Relaxed structures from a DFT study of the fcc Rh(111) / 7 atomic planes of Ta-terminated rock-salt TaN(111) / fcc Rh(111) junction

They can include metastable forms and reference structures, such as a clean host or a free molecule. Learned potentials proposed many of the starting structures, and made any amorphous part.

The stack (N9Rh40Ta12), relaxed in r2SCAN under constraints:
61
Lattice="5.3783 0 0 -2.6892 4.6578 0 0 0 43" pbc="T T F"
Rh 0 1.553 6.5
Rh 2.689 1.553 6.5
Rh -1.345 3.881 6.5
Rh 1.345 3.881 6.5
Rh 1.345 0.776 8.694
Rh 4.034 0.776 8.694
Rh 0 3.105 8.694
Rh 2.689 3.105 8.694
Rh 2.691 0 10.856
Rh 5.373 0.001 10.856
Rh -1.338 2.336 10.857
Rh 1.351 2.322 10.858
Rh -1.361 3.915 13.049
Rh 1.329 3.85 13.05
Rh 0.001 1.553 13.065
Rh 2.73 1.556 13.051
Rh 4.079 0.713 15.301
Rh 1.379 0.863 15.293
Rh -0.091 3.102 15.305
Rh 2.691 3.113 15.392
Ta 3.572 1.617 17.497
Ta 0.952 3.158 17.483
Ta -1.799 4.616 17.481
N 0.057 1.567 18.587
N 2.667 0.047 18.809
N 2.647 3.096 18.92
Ta 4.537 0.15 20.017
Ta -0.843 3.006 19.996
Ta 1.633 1.565 20.15
N 3.536 1.596 21.325
N 0.848 3.323 21.327
N -1.841 4.46 21.325
Ta 0.061 1.565 22.5
Ta 2.537 0.154 22.634
Ta 2.54 3.009 22.658
N -0.95 3.097 23.73
N 4.405 0.046 23.843
N 1.636 1.567 24.065
Ta 3.5 1.616 25.153
Ta 0.742 3.159 25.168
Ta -1.885 4.616 25.171
Rh 2.992 0.711 27.348
Rh -0.996 3.11 27.259
Rh 1.786 3.099 27.345
Rh 0.314 0.86 27.36
Rh 1.695 1.55 29.586
Rh 4.344 1.555 29.6
Rh 0.368 3.848 29.6
Rh 3.057 3.912 29.601
Rh 0.346 2.32 31.793
Rh 3.034 2.334 31.795
Rh -0.987 4.656 31.794
Rh 1.695 4.655 31.795
Rh 0.349 0.773 33.957
Rh 3.038 0.773 33.957
Rh -0.996 3.102 33.957
Rh 1.693 3.102 33.957
Rh 1.693 1.55 36.151
Rh 4.383 1.55 36.151
Rh 0.349 3.879 36.151
Rh 3.038 3.879 36.151

The stack (N9Rh40Ta12), relaxed in r2SCAN under constraints:
61
Lattice="5.3783 0 0 -2.6892 4.6578 0 0 0 43" pbc="T T F"
Rh 0 1.553 6.5
Rh 2.689 1.553 6.5
Rh -1.345 3.881 6.5
Rh 1.345 3.881 6.5
Rh 1.345 0.776 8.694
Rh 4.034 0.776 8.694
Rh 0 3.105 8.694
Rh 2.689 3.105 8.694
Rh 0.001 0.001 10.856
Rh 2.698 0.001 10.857
Rh -1.349 2.337 10.856
Rh 1.341 2.323 10.858
Rh -1.327 3.915 13.049
Rh -0.039 1.558 13.051
Rh 2.69 1.553 13.065
Rh 1.363 3.851 13.05
Rh 3.987 0.714 15.302
Rh 1.309 0.863 15.291
Rh 2.781 3.102 15.306
Rh -0.001 3.113 15.392
Ta -0.883 1.619 17.498
Ta 1.736 3.162 17.483
Ta -0.89 4.619 17.48
N 2.63 1.57 18.586
N 0.022 0.05 18.809
N 0.045 3.1 18.921
Ta 3.532 0.157 20.017
Ta 3.535 3.012 19.993
Ta 1.056 1.568 20.151
N -0.847 1.599 21.326
N 1.843 3.326 21.324
N -0.846 4.463 21.326
Ta 2.628 1.568 22.501
Ta 0.154 0.153 22.635
Ta 0.152 3.009 22.656
N -1.737 3.1 23.731
N 3.662 0.051 23.842
N 1.052 1.57 24.064
Ta -0.811 1.621 25.154
Ta 1.947 3.162 25.169
Ta -0.804 4.619 25.17
Rh -0.304 0.716 27.349
Rh -1.692 3.116 27.259
Rh 0.904 3.106 27.346
Rh 2.374 0.867 27.357
Rh 0.996 1.556 29.586
Rh 3.726 1.56 29.599
Rh -0.366 3.919 29.602
Rh 2.324 3.854 29.601
Rh 0.991 0.004 31.794
Rh 3.687 0.004 31.795
Rh -0.342 2.34 31.794
Rh 2.347 2.325 31.793
Rh -0.348 0.78 33.957
Rh 2.341 0.78 33.957
Rh -1.693 3.109 33.957
Rh 0.996 3.109 33.957
Rh 0.996 1.556 36.151
Rh 3.686 1.556 36.151
Rh -0.348 3.885 36.151
Rh 2.341 3.885 36.151

The stack (N9Rh40Ta12), relaxed in r2SCAN under constraints:
61
Lattice="5.3783 0 0 -2.6892 4.6578 0 0 0 43" pbc="T T F"
Rh 0 1.553 6.5
Rh 2.689 1.553 6.5
Rh -1.345 3.881 6.5
Rh 1.345 3.881 6.5
Rh 1.345 0.776 8.694
Rh 4.034 0.776 8.694
Rh 0 3.105 8.694
Rh 2.689 3.105 8.694
Rh 0.001 0.001 10.856
Rh 2.698 0.002 10.857
Rh -1.348 2.337 10.856
Rh 1.342 2.323 10.858
Rh -1.326 3.917 13.048
Rh -0.038 1.559 13.05
Rh 2.692 1.555 13.066
Rh 1.363 3.852 13.052
Rh 3.99 0.716 15.307
Rh 1.311 0.864 15.286
Rh 2.783 3.103 15.309
Rh 0.002 3.112 15.392
Ta -0.882 1.622 17.503
Ta 1.74 3.162 17.486
Ta -0.882 4.617 17.472
N 2.632 1.571 18.587
N 0.026 0.061 18.802
N 0.059 3.112 18.925
Ta 3.541 0.176 20.03
Ta 3.544 3.037 19.972
Ta 1.068 1.582 20.152
N -0.839 1.582 21.324
N 1.856 3.341 21.312
N -0.845 4.48 21.337
Ta 2.632 1.581 22.497
Ta 0.159 2.988 22.619
Ta 0.157 0.127 22.677
N 3.642 0.052 23.724
N -1.704 3.102 23.847
N 1.069 1.592 24.062
Ta -0.796 1.542 25.146
Ta 1.96 0.002 25.163
Ta 1.893 3.204 25.177
Rh 0.918 0.059 27.34
Rh 3.699 0.051 27.257
Rh -0.289 2.447 27.341
Rh 2.39 2.299 27.361
Rh 1.009 1.607 29.582
Rh 3.739 1.603 29.598
Rh 2.338 3.904 29.6
Rh -0.351 3.968 29.596
Rh -0.328 0.825 31.792
Rh 2.36 0.838 31.79
Rh -1.677 3.161 31.792
Rh 1.004 3.16 31.791
Rh 1.014 0.056 33.954
Rh 3.703 0.056 33.954
Rh -0.331 2.385 33.954
Rh 2.358 2.385 33.954
Rh 1.014 1.608 36.148
Rh 3.703 1.608 36.148
Rh -0.331 3.937 36.148
Rh 2.358 3.937 36.148

The stack (N9Rh40Ta12), relaxed in r2SCAN under constraints:
61
Lattice="5.3783 0 0 -2.6892 4.6578 0 0 0 43" pbc="T T F"
Rh 0 1.553 6.5
Rh 2.689 1.553 6.5
Rh -1.345 3.881 6.5
Rh 1.345 3.881 6.5
Rh 1.345 0.776 8.694
Rh 4.034 0.776 8.694
Rh 0 3.105 8.694
Rh 2.689 3.105 8.694
Rh 1.342 2.333 10.854
Rh 4.032 2.322 10.854
Rh -2.682 4.656 10.854
Rh 0.001 4.657 10.861
Rh 0.003 1.552 13.05
Rh 1.366 3.922 13.048
Rh 2.647 1.547 13.051
Rh -1.318 3.849 13.054
Rh 0.089 0.012 15.312
Rh 4.002 2.26 15.293
Rh 1.3 2.402 15.316
Rh 2.698 0.003 15.405
Ta 1.795 1.491 17.49
Ta -0.852 3.146 17.475
Ta 1.745 4.634 17.504
N 2.727 3.051 18.606
N -0.046 1.549 18.798
N 2.674 0.059 18.932
Ta 0.996 3.112 19.973
Ta -1.899 4.54 20.036
Ta 3.501 1.687 20.166
N 4.45 0.036 21.334
N 1.577 1.502 21.313
N -0.746 3.251 21.341
Ta 2.716 3.051 22.502
Ta 2.727 0.209 22.621
Ta -0.171 1.636 22.675
N 0.845 0.035 23.731
N 0.878 3.191 23.85
N 3.492 1.683 24.064
Ta 4.467 0.094 25.16
Ta 1.687 1.598 25.186
Ta -0.957 3.25 25.17
Rh 0.827 0.078 27.256
Rh -0.48 2.329 27.342
Rh 3.436 0.087 27.35
Rh 2.219 2.479 27.363
Rh 0.87 1.627 29.61
Rh 3.517 1.632 29.593
Rh -0.545 3.928 29.606
Rh 2.157 4.005 29.606
Rh 0.828 0.079 31.796
Rh 3.509 0.078 31.8
Rh -0.515 2.401 31.799
Rh 2.175 2.414 31.799
Rh 2.169 0.854 33.961
Rh 4.858 0.854 33.961
Rh 0.825 3.183 33.961
Rh 3.514 3.183 33.961
Rh 0.825 1.63 36.155
Rh 3.514 1.63 36.155
Rh -0.52 3.959 36.155
Rh 2.169 3.959 36.155

One of the parted halves (N9Rh20Ta12), relaxed in r2SCAN with the first 8 atoms held:
41
Lattice="5.3783 0 0 -2.6892 4.6578 0 0 0 43" pbc="T T F"
Rh 0 1.553 6.5
Rh 2.689 1.553 6.5
Rh -1.345 3.881 6.5
Rh 1.345 3.881 6.5
Rh 1.345 0.776 8.694
Rh 4.034 0.776 8.694
Rh 0 3.105 8.694
Rh 2.689 3.105 8.694
Rh 0.001 0.002 10.856
Rh 2.698 0.002 10.858
Rh -1.348 2.338 10.855
Rh 1.341 2.324 10.856
Rh -0.038 1.558 13.049
Rh -1.325 3.916 13.049
Rh 1.363 3.851 13.049
Rh 2.689 1.553 13.065
Rh 3.984 0.708 15.307
Rh 1.31 0.859 15.3
Rh 2.78 3.101 15.294
Rh -0.001 3.112 15.389
Ta -0.867 1.604 17.489
Ta 1.731 3.143 17.478
Ta -0.88 4.622 17.491
N 2.667 1.602 18.579
N -2.648 4.629 18.801
N 0.026 3.051 18.918
Ta 3.555 0.099 19.948
Ta 1.074 1.492 20.103
Ta 3.563 2.934 20.104
N 1.727 3.232 21.216
N -0.733 1.41 21.382
N -0.83 4.455 21.386
Ta 2.701 1.555 22.454
Ta 0.183 2.939 22.698
Ta 2.755 4.424 22.707
N 3.574 0.039 23.755
N 1.022 1.272 23.87
N -1.594 2.869 23.871
Ta 1.914 2.911 24.965
Ta 4.614 1.314 25.113
Ta -0.741 4.432 25.112

One of the parted halves (Rh20), relaxed in r2SCAN with the first 8 atoms held:
20
Lattice="5.3783 0 0 -2.6892 4.6578 0 0 0 43" pbc="T T F"
Rh 1.014 0.056 33.954
Rh 3.703 0.056 33.954
Rh -0.331 2.385 33.954
Rh 2.358 2.385 33.954
Rh 1.014 1.608 36.148
Rh 3.703 1.608 36.148
Rh -0.331 3.937 36.148
Rh 2.358 3.937 36.148
Rh 1.019 0.054 27.429
Rh 3.708 0.054 27.429
Rh -0.326 2.383 27.429
Rh 2.364 2.384 27.429
Rh 1.015 1.603 29.58
Rh 3.704 1.604 29.58
Rh -0.33 3.932 29.58
Rh 2.36 3.932 29.58
Rh -0.33 0.829 31.77
Rh 2.359 0.829 31.77
Rh -1.675 3.158 31.77
Rh 1.015 3.158 31.77
